Relaxed structures from a DFT study of the aqueous cleavage of the Si-O bond of Si(OSiH3)F2-OSiH3 (a cluster model of SiO2) by HF; 3 further explicit waters

They can include metastable forms and fragments. Learned potentials proposed many of the starting structures.

The reactants' complex (3 F, 13 H, 5 O and 3 Si atoms, singlet), relaxed in B3LYP-D4 in a continuum of water:
24
pbc="F F F"
F 0.562 -3.299 -1.191
Si 0.452 -1.758 -0.776
F -0.818 -1.723 0.19
O 1.773 -1.374 0.026
Si 3.015 -0.33 0.373
O 0.171 -0.919 -2.098
Si 0.174 0.418 -3.075
F 0.151 1.206 0.144
O -2.233 1.374 -0.048
O -2.839 0.095 2.209
O -0.157 0.283 2.783
H 3.152 0.656 -0.721
H 2.731 0.345 1.656
H 4.245 -1.143 0.487
H -1.054 1.202 -2.821
H 1.38 1.229 -2.805
H 0.187 -0.069 -4.472
H -0.877 1.286 0.029
H -2.577 0.898 0.763
H -2.559 0.877 -0.815
H -1.908 0.112 2.544
H -3.354 0.608 2.851
H 0.091 0.597 1.89
H 0.291 -0.572 2.875

The products' complex (3 F, 13 H, 5 O and 3 Si atoms, singlet), relaxed in B3LYP-D4 in a continuum of water:
24
pbc="F F F"
F -2.934 -1.472 -0.6
Si -1.531 -0.731 -1.235
F -2.391 -0.299 -2.56
O -1.471 0.337 0.05
Si -2.512 0.575 1.326
O 1.006 1.383 0.491
Si 1.157 2.626 1.581
F -0.151 -0.05 -1.909
O -0.718 -2.205 -1.169
O 2.858 -0.41 -0.269
O 1.797 -2.491 -1.113
H -2.583 -0.622 2.194
H -1.933 1.702 2.095
H -3.863 0.947 0.848
H 0.251 3.745 1.224
H 2.569 3.061 1.505
H 0.845 2.173 2.959
H 0.11 1.025 0.271
H -1.211 -2.946 -0.783
H 2.118 -2.678 -2.013
H 2.249 -1.579 -0.775
H 2.179 0.265 0.004
H 3.389 0.016 -0.961
H 0.769 -2.374 -1.16

An intermediate (3 F, 13 H, 5 O and 3 Si atoms, singlet), relaxed in B3LYP-D4 in a continuum of water:
24
pbc="F F F"
F -2.72 1.069 -1.048
Si -1.184 0.554 -0.799
F -1.568 0.243 0.812
O -0.788 -1.052 -1.034
Si -0.265 -1.872 -2.384
O -0.004 1.64 -0.329
Si 1.01 2.615 -1.217
F -0.86 0.893 -2.456
O 0.455 -0.96 3.126
O 0.698 1.4 2.324
O -0.455 -2.441 1.324
H -0.052 -3.27 -1.941
H -1.289 -1.847 -3.454
H 1.013 -1.318 -2.885
H 1.896 1.812 -2.09
H 1.834 3.34 -0.221
H 0.243 3.59 -2.023
H 0.413 1.486 1.381
H -0.193 -0.956 3.853
H 0.076 -1.578 2.357
H 1.622 1.695 2.35
H 0.558 0.032 2.777
H -0.611 -1.929 0.492
H 0.17 -3.145 1.088

An intermediate (3 F, 13 H, 5 O and 3 Si atoms, singlet), relaxed in B3LYP-D4 in a continuum of water:
24
pbc="F F F"
F 0.665 2.868 1.531
Si 0.524 1.263 1.088
F 0.612 0.776 2.632
O 1.813 1.294 0.079
Si 2.933 2.376 -0.488
O 0.332 -0.508 0.616
Si 1.229 -1.325 -0.571
F -0.989 1.509 0.523
O -2.257 0.184 -1.698
O -3.143 -2.05 -0.39
O -1.547 -1.677 1.691
H 3.749 2.9 0.631
H 3.791 1.63 -1.435
H 2.255 3.491 -1.187
H 2.643 -1.427 -0.164
H 1.077 -0.654 -1.876
H 0.608 -2.668 -0.608
H -0.477 -1.047 1.099
H -1.58 -0.008 -2.365
H -1.787 0.675 -1
H -4.089 -1.934 -0.215
H -2.203 -1.881 0.959
H -2.875 -1.257 -0.92
H -1.283 -2.531 2.07

An intermediate (3 F, 13 H, 5 O and 3 Si atoms, singlet), relaxed in B3LYP-D4 in a continuum of water:
24
pbc="F F F"
F -1.065 -2.319 -0.006
Si -0.132 -1.129 -0.725
F -1.409 -0.596 -1.663
O 1.2 -1.326 0.321
Si 2.341 -2.464 0.592
O -0.72 0.116 0.574
Si 0.043 0.353 2.075
F 0.453 -2.151 -1.913
O 0.822 0.31 -1.532
O -2.575 1.812 -0.112
O -0.539 2.483 -1.911
H 2.99 -2.151 1.889
H 3.376 -2.454 -0.474
H 1.753 -3.826 0.665
H 0.071 -0.903 2.843
H -0.851 1.329 2.743
H 1.38 0.951 1.905
H -3.385 1.438 -0.494
H 1.658 0.521 -1.085
H -1.491 0.725 0.329
H -0.07 3.287 -1.637
H -2.869 2.41 0.594
H 0.319 1.183 -1.683
H -1.301 2.402 -1.296
